Relaxed structures from a DFT study of these cases:
- a layer of atomic F on the Al/Sc-terminated Al3Sc(111) surface; 10.3 F atoms/nm²
- subsurface interstitial F under the Al/Sc-terminated Al3Sc(111) surface
- inward diffusion of F at the Al/Sc-terminated Al3Sc(111) surface
- outward diffusion of F at the Al/Sc-terminated Al3Sc(111) surface
- the transition state for diffusion of F into the Al/Sc-terminated Al3Sc(111) surface

They can include metastable forms, forms that only their symmetry keeps from distorting, and reference structures, such as a clean host or a free molecule. Many lattices were held, and may come from another functional. Learned potentials proposed many of the starting structures, and made any amorphous part.

A slab (54 Al, 9 F and 18 Sc atoms), relaxed in rev-vdW-DF2 with the first 24 atoms held:
81
Lattice="10.0212 0 0 -5.0106 8.6786 0 0 0 25.3" pbc="T T F"
Sc 3.34 0 5.5
Al 8.351 0 5.5
Al 0.835 1.446 5.5
Al 5.846 1.446 5.5
Sc -1.67 2.893 5.5
Al 3.34 2.893 5.5
Al 0.835 4.339 5.5
Al 5.846 4.339 5.5
Al -1.67 5.786 5.5
Sc 3.34 5.786 5.5
Al -4.176 7.232 5.5
Al 0.835 7.232 5.5
Al 1.67 0 7.862
Sc 6.681 0 7.862
Al -0.835 1.446 7.862
Al 4.176 1.446 7.862
Sc 1.67 2.893 7.862
Al 6.681 2.893 7.862
Al -0.835 4.339 7.862
Al 4.175 4.339 7.862
Sc -3.34 5.786 7.862
Al 1.67 5.786 7.862
Al -0.835 7.232 7.862
Al 4.175 7.232 7.862
Al 5.012 0.008 10.236
Al 7.514 1.45 10.235
Al 2.509 1.452 10.236
Al 0.001 2.896 10.233
Sc 5.015 2.902 10.245
Al -2.503 4.346 10.235
Al 2.506 4.336 10.234
Al 5.019 5.789 10.234
Al -2.501 7.239 10.236
Al 2.508 7.235 10.224
Sc 0.004 0.005 10.251
Sc 0.001 5.789 10.254
Sc 3.356 0.019 12.63
Al 8.357 0.008 12.583
Al 0.844 1.464 12.597
Al 5.84 1.477 12.596
Sc -1.672 2.904 12.622
Al 3.349 2.9 12.594
Al 0.839 4.339 12.598
Al 5.851 4.35 12.601
Al -1.672 5.794 12.605
Sc 3.348 5.794 12.594
Al -4.164 7.242 12.601
Al 0.844 7.246 12.581
Sc 6.673 0.056 14.917
Al 4.21 4.329 14.938
Al 1.633 5.784 14.934
Al 4.203 7.27 14.947
Al 1.607 0.024 14.952
Al 9.204 1.41 14.956
Sc 1.725 2.898 14.987
Al 6.673 2.91 15.021
Al -0.817 4.394 14.968
Sc 6.669 5.78 14.996
Al -0.782 7.191 14.961
Al 4.173 1.44 15.051
Al -0.091 2.895 17.038
Al 2.525 7.205 16.982
Al -2.438 7.377 17.054
Sc 4.945 2.93 17.336
Al 2.544 4.512 17.301
Al 7.56 1.529 17.38
Al -2.46 4.307 17.446
Sc 0.01 5.778 17.438
Al 4.931 5.794 17.434
Al -0.004 8.633 17.372
Sc 4.991 8.663 17.425
Al 2.485 1.407 17.521
F 5.918 1.308 18.468
F 5.966 4.438 18.578
F 8.421 0.671 18.721
F 3.467 2.342 18.75
F 1.406 4.676 18.704
F 1.205 1.098 18.777
F -1.533 5.12 18.775
F 5.147 6.974 18.775
F 0.23 7.475 18.75

A slab (54 Al, 9 F and 18 Sc atoms), relaxed in rev-vdW-DF2 with the first 24 atoms held:
81
Lattice="10.0212 0 0 -5.0106 8.6786 0 0 0 25.3" pbc="T T F"
Sc 3.34 0 5.5
Al 8.351 0 5.5
Al 0.835 1.446 5.5
Al 5.846 1.446 5.5
Sc -1.67 2.893 5.5
Al 3.34 2.893 5.5
Al 0.835 4.339 5.5
Al 5.846 4.339 5.5
Al -1.67 5.786 5.5
Sc 3.34 5.786 5.5
Al -4.176 7.232 5.5
Al 0.835 7.232 5.5
Al 1.67 0 7.862
Sc 6.681 0 7.862
Al -0.835 1.446 7.862
Al 4.176 1.446 7.862
Sc 1.67 2.893 7.862
Al 6.681 2.893 7.862
Al -0.835 4.339 7.862
Al 4.175 4.339 7.862
Sc -3.34 5.786 7.862
Al 1.67 5.786 7.862
Al -0.835 7.232 7.862
Al 4.175 7.232 7.862
Sc 0.003 0.005 10.249
Al 5.017 0.002 10.235
Al 2.509 1.453 10.233
Al 7.516 1.452 10.232
Al 0.006 2.895 10.235
Sc 5.014 2.898 10.249
Al -2.502 4.346 10.233
Al 2.506 4.345 10.232
Sc 0.003 5.791 10.249
Al 5.017 5.788 10.235
Al -2.505 7.238 10.232
Al 2.509 7.239 10.233
Sc 3.347 0.01 12.62
Al 8.356 0.003 12.588
Al 0.835 1.456 12.593
Al 5.856 1.457 12.591
Sc -1.663 2.903 12.62
Al 3.346 2.896 12.588
Al 0.845 4.35 12.591
Al 5.845 4.349 12.593
Al -1.665 5.789 12.588
Sc 3.347 5.796 12.62
Al -4.165 7.243 12.591
Al 0.835 7.242 12.593
Al 1.638 0.001 14.963
Sc 6.692 0.019 14.951
Al -0.786 1.429 14.96
Al 4.197 1.508 14.96
Sc 1.682 2.911 14.951
Al 6.648 2.894 14.963
Al 4.224 4.322 14.961
Al -0.813 4.401 14.96
Sc -3.329 5.804 14.951
Al 1.638 5.787 14.963
Al -0.786 7.214 14.961
Al 4.197 7.294 14.96
Al 2.631 1.445 17.214
Al 7.491 1.579 17.213
Al -0.067 2.814 17.209
Al -2.379 4.338 17.214
Al 2.48 4.472 17.213
Al 4.944 5.707 17.209
Al 2.631 7.231 17.214
Al -2.53 7.365 17.213
Al -0.066 8.6 17.209
Sc 0.013 0.014 17.407
Sc 5.024 2.907 17.407
Sc 0.013 5.8 17.407
F 0.386 1.769 18.648
F 5.397 4.662 18.648
F 0.386 7.556 18.648
F 6.373 1.736 18.655
F 3.341 2.321 18.657
F 1.363 4.629 18.656
F -1.669 5.214 18.658
F -3.647 7.523 18.656
F 3.341 8.108 18.657

A slab (54 Al, 9 F and 18 Sc atoms), relaxed in rev-vdW-DF2 with the first 24 atoms held:
81
Lattice="10.0212 0 0 -5.0106 8.6786 0 0 0 25.3" pbc="T T F"
Sc 3.34 0 5.5
Al 8.351 0 5.5
Al 0.835 1.446 5.5
Al 5.846 1.446 5.5
Sc -1.67 2.893 5.5
Al 3.34 2.893 5.5
Al 0.835 4.339 5.5
Al 5.846 4.339 5.5
Al -1.67 5.786 5.5
Sc 3.34 5.786 5.5
Al -4.176 7.232 5.5
Al 0.835 7.232 5.5
Al 1.67 0 7.862
Sc 6.681 0 7.862
Al -0.835 1.446 7.862
Al 4.176 1.446 7.862
Sc 1.67 2.893 7.862
Al 6.681 2.893 7.862
Al -0.835 4.339 7.862
Al 4.175 4.339 7.862
Sc -3.34 5.786 7.862
Al 1.67 5.786 7.862
Al -0.835 7.232 7.862
Al 4.175 7.232 7.862
Sc 0.003 0.005 10.245
Al 5.012 0.002 10.238
Al 7.518 1.444 10.231
Al 2.507 1.451 10.238
Al 0.01 2.894 10.236
Al -2.503 4.341 10.225
Al 2.51 4.344 10.232
Al 5.016 5.792 10.237
Al -2.505 7.237 10.235
Al 2.508 7.238 10.235
Sc 5.012 2.896 10.253
Sc 0.005 5.79 10.253
Sc 3.337 0.006 12.631
Al 8.353 0.006 12.593
Al 0.838 1.446 12.598
Al 5.849 1.445 12.597
Sc -1.662 2.898 12.597
Al 3.337 2.899 12.595
Al 0.847 4.347 12.602
Al 5.851 4.344 12.591
Al -1.671 5.79 12.579
Sc 3.352 5.802 12.621
Al 0.845 7.243 12.607
Al -4.18 7.258 12.596
Al -0.817 1.424 14.942
Al -0.788 4.384 14.937
Sc -3.349 5.836 14.923
Sc 6.723 0.021 14.987
Al 4.214 1.521 14.957
Sc 1.665 2.856 14.985
Al 6.663 2.898 14.95
Al 4.229 4.315 14.957
Al 1.641 5.808 14.97
Al -0.799 7.179 14.958
Al 4.193 7.258 15.02
Al 1.706 0.011 15.05
Al 4.894 0.021 17.045
Al -2.469 4.316 16.988
Al 2.578 4.427 17.032
Sc 0.032 0.081 17.329
Al -0.142 2.957 17.294
Al 7.574 1.524 17.432
Sc 5.053 2.913 17.432
Sc 0.026 5.781 17.437
Al 4.946 5.796 17.378
Al -2.437 7.241 17.378
Al 2.537 7.186 17.432
Al 2.579 1.447 17.52
F -4.067 7.12 18.477
F 3.229 8.641 18.571
F 1.234 1.138 18.733
F 0.294 4.027 18.695
F 5.253 4.628 18.726
F 6.447 1.929 18.773
F 3.523 2.331 18.796
F -1.544 6.458 18.751
F 1.37 6.806 18.765

A slab (54 Al, 9 F and 18 Sc atoms), relaxed in rev-vdW-DF2 with the first 24 atoms held:
81
Lattice="10.0212 0 0 -5.0106 8.6786 0 0 0 25.3" pbc="T T F"
Sc 3.34 0 5.5
Al 8.351 0 5.5
Al 0.835 1.446 5.5
Al 5.846 1.446 5.5
Sc -1.67 2.893 5.5
Al 3.34 2.893 5.5
Al 0.835 4.339 5.5
Al 5.846 4.339 5.5
Al -1.67 5.786 5.5
Sc 3.34 5.786 5.5
Al -4.176 7.232 5.5
Al 0.835 7.232 5.5
Al 1.67 0 7.862
Sc 6.681 0 7.862
Al -0.835 1.446 7.862
Al 4.176 1.446 7.862
Sc 1.67 2.893 7.862
Al 6.681 2.893 7.862
Al -0.835 4.339 7.862
Al 4.175 4.339 7.862
Sc -3.34 5.786 7.862
Al 1.67 5.786 7.862
Al -0.835 7.232 7.862
Al 4.175 7.232 7.862
Al 5.018 0.002 10.226
Al 2.507 1.454 10.227
Al 7.52 1.45 10.23
Al 0.011 2.895 10.236
Al -2.507 4.345 10.227
Al 2.508 4.342 10.244
Al 5.017 5.787 10.243
Al -2.507 7.23 10.238
Al 2.512 7.228 10.225
Sc 0.007 0.002 10.258
Sc 5.011 2.897 10.253
Sc -0.001 5.783 10.268
Sc 3.36 0.028 12.592
Al 8.372 0.003 12.579
Al 0.856 1.471 12.614
Al 5.84 1.485 12.593
Sc -1.666 2.91 12.602
Al 3.347 2.905 12.619
Al 0.837 4.346 12.639
Al 5.852 4.356 12.618
Al -1.682 5.785 12.615
Sc 3.344 5.804 12.635
Al -4.165 7.242 12.623
Al 0.846 7.245 12.586
Sc 6.724 0.062 14.871
Al -0.771 1.389 14.902
Al -0.808 7.182 14.907
Al 1.637 0.003 14.991
Al 4.164 1.396 15.046
Sc 1.727 2.925 15.017
Al 6.681 2.904 14.979
Al 4.234 4.304 14.971
Sc -3.327 5.811 15.016
Al 1.595 5.823 15.038
Al -0.799 4.348 15.11
Al 4.216 7.267 15.113
Al 0.102 8.272 17.118
Al 2.503 7.299 17.246
Al 7.573 1.527 17.254
Al 0.009 2.459 17.252
Al 7.508 4.337 17.312
Al -2.409 7.347 17.349
Sc 4.974 2.797 17.43
Al 2.461 4.594 17.352
Al 4.998 5.65 17.422
Al 2.362 1.308 17.456
F 6.334 1.629 18.61
F 3.481 2.053 18.705
F -1.369 4.506 18.747
F 3.184 8.243 18.73
F 1.366 4.652 18.834
F 5.298 6.699 18.91
Sc 0.141 0.07 19.104
F -2.022 6.917 19.121
Sc -0.103 6.107 19.222
F 0.475 0.714 20.782
F 0.428 6.678 20.877

A slab (54 Al, 9 F and 18 Sc atoms), relaxed in rev-vdW-DF2 with the first 24 atoms held:
81
Lattice="10.0212 0 0 -5.0106 8.6786 0 0 0 25.3" pbc="T T F"
Sc 3.34 0 5.5
Al 8.351 0 5.5
Al 0.835 1.446 5.5
Al 5.846 1.446 5.5
Sc -1.67 2.893 5.5
Al 3.34 2.893 5.5
Al 0.835 4.339 5.5
Al 5.846 4.339 5.5
Al -1.67 5.786 5.5
Sc 3.34 5.786 5.5
Al -4.176 7.232 5.5
Al 0.835 7.232 5.5
Al 1.67 0 7.862
Sc 6.681 0 7.862
Al -0.835 1.446 7.862
Al 4.176 1.446 7.862
Sc 1.67 2.893 7.862
Al 6.681 2.893 7.862
Al -0.835 4.339 7.862
Al 4.175 4.339 7.862
Sc -3.34 5.786 7.862
Al 1.67 5.786 7.862
Al -0.835 7.232 7.862
Al 4.175 7.232 7.862
Sc 0.006 0.009 10.246
Al 5.014 0.009 10.233
Al 2.508 1.451 10.23
Al 7.514 1.453 10.23
Al 0.005 2.9 10.237
Sc 5.01 2.906 10.246
Al -2.503 4.344 10.229
Al 2.504 4.341 10.241
Sc -0.003 5.788 10.249
Al 5.018 5.791 10.242
Al -2.504 7.237 10.239
Al 2.512 7.229 10.222
Sc 3.365 0.019 12.615
Al 8.362 0.005 12.555
Al 0.859 1.467 12.595
Al 5.831 1.493 12.592
Al 3.33 2.907 12.602
Sc 8.342 2.895 12.615
Al 0.83 4.34 12.619
Al 5.851 4.364 12.604
Al -1.688 5.785 12.596
Sc 3.34 5.81 12.624
Al -4.16 7.248 12.62
Al 0.839 7.235 12.563
Sc 6.694 0.02 14.848
Al -0.785 1.367 14.911
Al 4.222 4.292 14.905
Al -0.764 7.165 14.917
Al 1.678 0.011 14.951
Al 4.189 1.45 15.04
Al 6.698 2.899 15.041
Al -0.824 4.351 14.953
Al 1.661 5.783 14.994
Al 4.212 7.254 14.991
Sc 1.706 2.891 15.053
Sc -3.327 5.77 15.055
Al -0.215 2.829 17.094
Al -2.319 7.408 17.107
Al 7.543 1.408 17.215
Al 2.486 7.292 17.151
Al 0.047 8.646 17.206
Al 2.56 4.499 17.313
Al 4.87 5.83 17.305
Sc 4.969 2.986 17.387
Sc -0.008 5.682 17.387
Sc -4.895 8.644 17.375
Al 2.489 1.467 17.566
Al -2.496 4.365 17.567
F 5.97 1.258 18.377
F 0.946 7.363 18.431
F 3.197 8.656 18.432
F 1.433 4.71 18.709
F 5.251 6.914 18.7
F 1.215 1.058 18.825
F 3.557 2.223 18.813
F 6.315 3.855 18.814
F -1.482 5.22 18.838

A slab (54 Al, 9 F and 18 Sc atoms), relaxed in rev-vdW-DF2 with the first 24 atoms held:
81
Lattice="10.0212 0 0 -5.0106 8.6786 0 0 0 25.3" pbc="T T F"
Sc 3.34 0 5.5
Al 8.351 0 5.5
Al 0.835 1.446 5.5
Al 5.846 1.446 5.5
Sc -1.67 2.893 5.5
Al 3.34 2.893 5.5
Al 0.835 4.339 5.5
Al 5.846 4.339 5.5
Al -1.67 5.786 5.5
Sc 3.34 5.786 5.5
Al -4.176 7.232 5.5
Al 0.835 7.232 5.5
Al 1.67 0 7.862
Sc 6.681 0 7.862
Al -0.835 1.446 7.862
Al 4.176 1.446 7.862
Sc 1.67 2.893 7.862
Al 6.681 2.893 7.862
Al -0.835 4.339 7.862
Al 4.175 4.339 7.862
Sc -3.34 5.786 7.862
Al 1.67 5.786 7.862
Al -0.835 7.232 7.862
Al 4.175 7.232 7.862
Sc 0.01 0.003 10.248
Al 5.015 0.006 10.228
Al 2.506 1.453 10.228
Al 7.521 1.454 10.236
Al 0.001 2.898 10.24
Sc 5.016 2.902 10.248
Al -2.502 4.344 10.243
Al 2.505 4.341 10.234
Sc -0.004 5.791 10.248
Al 5.022 5.788 10.242
Al -2.503 7.231 10.238
Al 2.511 7.235 10.222
Sc 3.36 0.025 12.604
Al 8.366 0.002 12.564
Al 0.848 1.45 12.594
Al 5.841 1.485 12.592
Al 3.343 2.908 12.587
Al 0.829 4.346 12.589
Al 5.857 4.36 12.623
Al -1.692 5.789 12.619
Sc 3.34 5.803 12.609
Al -4.154 7.227 12.625
Al 0.833 7.237 12.565
Sc -1.666 2.891 12.657
Sc 6.693 0.019 14.854
Sc 1.694 2.907 14.945
Al 4.21 4.287 14.911
Al -0.806 7.21 14.938
Al 1.667 0.009 14.959
Al -0.79 1.385 14.99
Al 4.177 1.435 15.033
Al -0.827 4.391 14.975
Al 1.635 5.788 14.958
Al 4.227 7.249 14.961
Al 6.665 2.896 15.063
Sc -3.333 5.773 15.114
Al 2.464 7.206 17.043
Al -0.116 2.836 17.139
Al 2.515 4.44 17.235
Al -2.377 7.438 17.22
Al 0.028 8.635 17.194
Al 2.456 1.437 17.349
Al 7.532 1.424 17.264
Sc 4.941 2.951 17.413
Sc -0.038 5.729 17.412
Al 4.812 5.802 17.362
Sc 5.011 8.593 17.423
Al 7.545 4.268 17.595
F 5.821 1.176 18.405
F 1.141 7.28 18.429
F 0.739 1.749 18.469
F 8.352 0.542 18.636
F 1.369 4.602 18.635
F 3.384 2.173 18.713
F 6.281 3.826 18.834
F 5.131 6.906 18.776
F -1.475 5.145 18.858

A slab (54 Al, 9 F and 18 Sc atoms), relaxed in rev-vdW-DF2 with the first 24 atoms held:
81
Lattice="10.0212 0 0 -5.0106 8.6786 0 0 0 25.3" pbc="T T F"
Sc 3.34 0 5.5
Al 8.351 0 5.5
Al 0.835 1.446 5.5
Al 5.846 1.446 5.5
Sc -1.67 2.893 5.5
Al 3.34 2.893 5.5
Al 0.835 4.339 5.5
Al 5.846 4.339 5.5
Al -1.67 5.786 5.5
Sc 3.34 5.786 5.5
Al -4.176 7.232 5.5
Al 0.835 7.232 5.5
Al 1.67 0 7.862
Sc 6.681 0 7.862
Al -0.835 1.446 7.862
Al 4.176 1.446 7.862
Sc 1.67 2.893 7.862
Al 6.681 2.893 7.862
Al -0.835 4.339 7.862
Al 4.175 4.339 7.862
Sc -3.34 5.786 7.862
Al 1.67 5.786 7.862
Al -0.835 7.232 7.862
Al 4.175 7.232 7.862
Al 5.006 0.004 10.24
Al 2.507 1.447 10.246
Al 7.512 1.45 10.225
Al 0.009 2.894 10.239
Sc 5.007 2.898 10.248
Al -2.508 4.347 10.225
Al 2.507 4.335 10.239
Al 5.019 5.788 10.24
Al -2.503 7.236 10.242
Al 2.506 7.23 10.221
Sc 0.004 0.008 10.251
Sc 0.001 5.78 10.264
Al 8.359 0.011 12.564
Al 0.843 1.467 12.635
Al 5.824 1.489 12.595
Al 3.325 2.903 12.627
Sc 8.333 2.897 12.589
Al 0.839 4.324 12.641
Al 5.844 4.351 12.597
Al -1.688 5.789 12.601
Sc 3.342 5.798 12.598
Al 0.834 7.229 12.581
Al -4.175 7.257 12.604
Sc 3.345 0.015 12.658
Sc 6.679 0.043 14.838
Al -0.802 1.454 14.931
Al 4.204 4.301 14.918
Al 4.206 7.298 14.922
Al 1.664 0.021 15.043
Al 4.224 1.481 15.049
Al 6.74 2.899 15.026
Al -0.79 4.37 14.958
Al 1.635 5.804 15.04
Sc 6.654 5.795 14.985
Al -0.766 7.147 14.956
Sc 1.71 2.886 15.117
Al 2.572 7.323 17.04
Al 7.636 1.395 17.25
Al -2.295 7.184 17.187
Al 0.058 8.57 17.231
Al -0.174 3.054 17.306
Al -2.42 4.376 17.27
Al 4.828 5.856 17.287
Sc 0.056 0.02 17.431
Sc 5.032 2.989 17.415
Al 2.496 4.532 17.355
Al 2.621 1.36 17.538
F 6.091 1.288 18.399
F 5.382 6.944 18.636
F 0.58 7.376 18.638
F 6.479 3.991 18.664
F 1.443 0.807 18.808
F 3.595 2.262 18.792
F -1.904 6.504 18.876
F 1.763 4.839 19.024
Sc -0.139 5.534 19.336
F -0.414 5.106 21.092

A slab (54 Al, 9 F and 18 Sc atoms), relaxed in rev-vdW-DF2 with the first 24 atoms held:
81
Lattice="10.0212 0 0 -5.0106 8.6786 0 0 0 25.3" pbc="T T F"
Sc 3.34 0 5.5
Al 8.351 0 5.5
Al 0.835 1.446 5.5
Al 5.846 1.446 5.5
Sc -1.67 2.893 5.5
Al 3.34 2.893 5.5
Al 0.835 4.339 5.5
Al 5.846 4.339 5.5
Al -1.67 5.786 5.5
Sc 3.34 5.786 5.5
Al -4.176 7.232 5.5
Al 0.835 7.232 5.5
Al 1.67 0 7.862
Sc 6.681 0 7.862
Al -0.835 1.446 7.862
Al 4.176 1.446 7.862
Sc 1.67 2.893 7.862
Al 6.681 2.893 7.862
Al -0.835 4.339 7.862
Al 4.175 4.339 7.862
Sc -3.34 5.786 7.862
Al 1.67 5.786 7.862
Al -0.835 7.232 7.862
Al 4.175 7.232 7.862
Sc 0.01 0.004 10.244
Al 7.516 1.454 10.219
Al 0.015 2.894 10.24
Sc 5.01 2.901 10.245
Al 2.506 4.338 10.227
Al -2.506 4.352 10.229
Sc -0.001 5.787 10.245
Al 5.026 5.791 10.241
Al -2.498 7.242 10.244
Al 2.504 7.235 10.222
Al 5.011 0.005 10.252
Al 2.509 1.447 10.251
Al 8.354 0.005 12.542
Al 0.847 1.444 12.626
Al 5.825 1.477 12.588
Al 3.318 2.897 12.609
Sc 8.334 2.898 12.586
Al 0.834 4.329 12.606
Al 5.842 4.359 12.607
Al -1.69 5.796 12.606
Sc 3.327 5.797 12.588
Al -4.162 7.248 12.625
Al 0.818 7.216 12.595
Sc 3.359 0.008 12.71
Sc 6.677 0.017 14.843
Al -0.803 1.414 14.886
Al 4.212 4.318 14.886
Al -0.796 4.383 14.888
Al 4.21 7.297 14.892
Al 6.727 2.889 15.014
Al 1.718 5.815 15.021
Al 1.73 0.016 15.103
Al 4.196 1.488 15.081
Sc 1.687 2.901 15.066
Sc -3.32 5.811 15.071
Al -0.813 7.223 15.085
Al 5.151 0.013 17.243
Al 7.607 1.371 17.185
Al -0.217 2.86 17.152
Al 4.793 5.838 17.156
Al 2.596 7.334 17.178
Al 7.578 4.221 17.29
Al 2.576 4.479 17.289
Sc 0.033 0.011 17.396
Sc 5.042 3.058 17.391
Sc 0.029 5.639 17.393
Al 2.498 1.682 17.552
Al -2.51 7.024 17.568
F 3.48 0.015 18.185
F 5.945 1.28 18.4
F 0.941 7.42 18.394
F 1.181 1.291 18.712
F 6.545 3.872 18.734
F 1.539 4.831 18.727
F -3.817 7.436 18.726
F 3.553 2.465 18.806
F -1.446 6.247 18.814

A slab (54 Al, 9 F and 18 Sc atoms), relaxed in rev-vdW-DF2 with the first 24 atoms held:
81
Lattice="10.0212 0 0 -5.0106 8.6786 0 0 0 25.3" pbc="T T F"
Sc 3.34 0 5.5
Al 8.351 0 5.5
Al 0.835 1.446 5.5
Al 5.846 1.446 5.5
Sc -1.67 2.893 5.5
Al 3.34 2.893 5.5
Al 0.835 4.339 5.5
Al 5.846 4.339 5.5
Al -1.67 5.786 5.5
Sc 3.34 5.786 5.5
Al -4.176 7.232 5.5
Al 0.835 7.232 5.5
Al 1.67 0 7.862
Sc 6.681 0 7.862
Al -0.835 1.446 7.862
Al 4.176 1.446 7.862
Sc 1.67 2.893 7.862
Al 6.681 2.893 7.862
Al -0.835 4.339 7.862
Al 4.175 4.339 7.862
Sc -3.34 5.786 7.862
Al 1.67 5.786 7.862
Al -0.835 7.232 7.862
Al 4.175 7.232 7.862
Sc 0.006 0.003 10.25
Al 5.013 0.006 10.247
Al 2.508 1.448 10.244
Al 7.519 1.457 10.224
Al 0.009 2.896 10.242
Sc 5.015 2.904 10.249
Al -2.501 4.349 10.239
Al 2.509 4.343 10.218
Sc -0.001 5.789 10.246
Al 5.031 5.792 10.239
Al -2.497 7.243 10.24
Al 2.507 7.238 10.22
Al 8.352 0.004 12.555
Al 0.838 1.432 12.619
Al 5.841 1.477 12.585
Al 3.34 2.905 12.58
Sc 8.352 2.886 12.628
Al 0.836 4.34 12.577
Al 5.856 4.36 12.625
Al -1.69 5.794 12.615
Sc 3.334 5.797 12.576
Al -4.153 7.229 12.625
Al 0.823 7.224 12.587
Sc 3.353 0.019 12.673
Sc 6.7 0.02 14.861
Sc 1.697 2.927 14.935
Al -0.781 4.411 14.893
Al 4.213 4.351 14.912
Al 4.224 7.288 14.894
Al -0.798 1.423 14.989
Al 4.226 1.526 15.018
Al 6.701 2.913 15.038
Al 1.697 5.803 14.965
Al -0.795 7.211 15.017
Al 1.687 0.022 15.081
Sc -3.305 5.817 15.108
Al 2.507 7.226 17.1
Al 4.987 0.018 17.199
Al 7.513 1.405 17.242
Al -0.086 2.885 17.164
Al 2.532 4.408 17.224
Al 4.785 5.819 17.208
Al 2.554 1.478 17.328
Al -2.419 4.209 17.348
Sc 5.015 3.024 17.429
Sc 0.007 5.725 17.401
Sc 4.997 8.63 17.423
Al -2.416 7.321 17.587
F 5.869 1.229 18.403
F 0.841 1.788 18.417
F 1.14 7.341 18.407
F 8.415 0.696 18.665
F 3.426 2.291 18.711
F 1.453 4.686 18.661
F 6.518 3.873 18.764
F -1.459 6.365 18.829
F -3.656 7.811 18.836

A slab (54 Al, 9 F and 18 Sc atoms), relaxed in rev-vdW-DF2 with the first 24 atoms held:
81
Lattice="10.0212 0 0 -5.0106 8.6786 0 0 0 25.3" pbc="T T F"
Sc 3.34 0 5.5
Al 8.351 0 5.5
Al 0.835 1.446 5.5
Al 5.846 1.446 5.5
Sc -1.67 2.893 5.5
Al 3.34 2.893 5.5
Al 0.835 4.339 5.5
Al 5.846 4.339 5.5
Al -1.67 5.786 5.5
Sc 3.34 5.786 5.5
Al -4.176 7.232 5.5
Al 0.835 7.232 5.5
Al 1.67 0 7.862
Sc 6.681 0 7.862
Al -0.835 1.446 7.862
Al 4.176 1.446 7.862
Sc 1.67 2.893 7.862
Al 6.681 2.893 7.862
Al -0.835 4.339 7.862
Al 4.175 4.339 7.862
Sc -3.34 5.786 7.862
Al 1.67 5.786 7.862
Al -0.835 7.232 7.862
Al 4.175 7.232 7.862
Al 5.009 0.006 10.244
Al 2.507 1.449 10.246
Al 7.518 1.457 10.216
Al 0.009 2.898 10.238
Al 2.504 4.34 10.222
Al -2.504 4.352 10.237
Sc -0.003 5.788 10.246
Al 5.021 5.791 10.239
Al -2.502 7.24 10.242
Al 2.502 7.239 10.225
Sc 0.004 0.001 10.254
Sc 5.012 2.908 10.263
Al 8.356 0.002 12.564
Al 0.833 1.438 12.611
Al 5.845 1.462 12.578
Sc -1.672 2.897 12.594
Al 3.32 2.904 12.602
Al 0.835 4.338 12.594
Al 5.849 4.362 12.64
Al -1.687 5.79 12.625
Sc 3.323 5.802 12.585
Al -4.161 7.227 12.635
Al 0.81 7.209 12.596
Sc 3.342 0.003 12.659
Sc 1.664 8.664 14.838
Al -0.801 1.406 14.921
Al -0.805 4.398 14.919
Al 4.209 7.245 14.932
Al 1.668 0.008 15.045
Al 4.236 1.552 14.966
Sc 1.645 2.907 14.988
Al 6.637 2.895 15.039
Al 4.21 4.329 14.953
Al 1.729 5.798 15.028
Sc -3.3 5.821 15.112
Al -0.789 7.225 15.054
Al 7.584 1.378 17.042
Al 5.07 0.129 17.239
Al 2.706 1.521 17.212
Al 2.621 7.301 17.242
Al -0.193 2.835 17.287
Al 7.489 4.168 17.349
Al 2.605 4.312 17.27
Al 4.837 5.642 17.302
Sc 0.02 5.696 17.41
Sc -4.961 8.668 17.432
Al -2.375 7.363 17.545
F 1.068 7.418 18.386
F 5.596 1.324 18.641
F 0.389 1.749 18.629
F 1.485 4.731 18.657
F -1.422 6.419 18.783
F -3.575 7.878 18.81
F 3.102 2.171 18.914
F 6.764 3.864 19.02
Sc 4.862 3.163 19.338
F 4.592 3.629 21.085

A slab (54 Al, 9 F and 18 Sc atoms), relaxed in rev-vdW-DF2 with the first 24 atoms held:
81
Lattice="10.0212 0 0 -5.0106 8.6786 0 0 0 25.3" pbc="T T F"
Sc 3.34 0 5.5
Al 8.351 0 5.5
Al 0.835 1.446 5.5
Al 5.846 1.446 5.5
Sc -1.67 2.893 5.5
Al 3.34 2.893 5.5
Al 0.835 4.339 5.5
Al 5.846 4.339 5.5
Al -1.67 5.786 5.5
Sc 3.34 5.786 5.5
Al -4.176 7.232 5.5
Al 0.835 7.232 5.5
Al 1.67 0 7.862
Sc 6.681 0 7.862
Al -0.835 1.446 7.862
Al 4.176 1.446 7.862
Sc 1.67 2.893 7.862
Al 6.681 2.893 7.862
Al -0.835 4.339 7.862
Al 4.175 4.339 7.862
Sc -3.34 5.786 7.862
Al 1.67 5.786 7.862
Al -0.835 7.232 7.862
Al 4.175 7.232 7.862
Al 5.021 0.005 10.241
Al 2.512 1.444 10.221
Al 7.516 1.446 10.24
Al -0.001 2.896 10.229
Al -2.507 4.345 10.237
Al 2.51 4.345 10.228
Sc 0.002 5.796 10.243
Al 5.019 5.787 10.244
Al -2.505 7.234 10.24
Al 2.505 7.238 10.238
Sc 5.011 8.675 10.248
Sc 5.018 2.898 10.256
Sc 3.338 0.022 12.625
Al 0.828 1.438 12.558
Al 5.859 1.453 12.629
Sc -1.667 2.912 12.621
Al 3.351 2.902 12.569
Al 5.855 4.346 12.623
Al 0.821 4.381 12.577
Al -1.684 5.803 12.593
Sc 3.342 5.775 12.637
Al 5.841 7.237 12.617
Al 0.842 7.253 12.607
Al 3.318 8.672 12.602
Sc 1.654 2.896 14.823
Al -0.791 1.388 14.886
Al -0.794 7.195 14.901
Al 4.201 1.504 15.008
Al 6.722 2.888 15.025
Al 4.195 4.294 15.012
Al -0.801 4.391 14.961
Al 1.679 5.815 15.019
Sc 6.676 5.779 15.033
Al 4.192 7.267 14.96
Al -3.33 8.677 14.994
Sc 6.667 0.014 15.057
Al -0.008 2.929 17.064
Al 2.476 4.326 17.143
Al 2.483 1.528 17.164
Al -2.432 7.33 17.244
Al 4.825 0.065 17.287
Al 7.754 1.425 17.326
Al -2.383 4.414 17.338
Al 4.832 5.794 17.319
Sc 0.031 5.913 17.41
Sc -4.943 8.668 17.417
Sc 5.139 2.911 17.461
Al 2.603 7.263 17.481
F 3.195 2.999 18.37
F 0.905 4.119 18.365
F 7.074 2.881 18.466
F 1.32 1.288 18.562
F -3.648 7.389 18.605
F 5.179 1.117 18.718
F 5.257 4.724 18.711
F -1.559 5.174 18.753
F 1.392 6.85 18.794
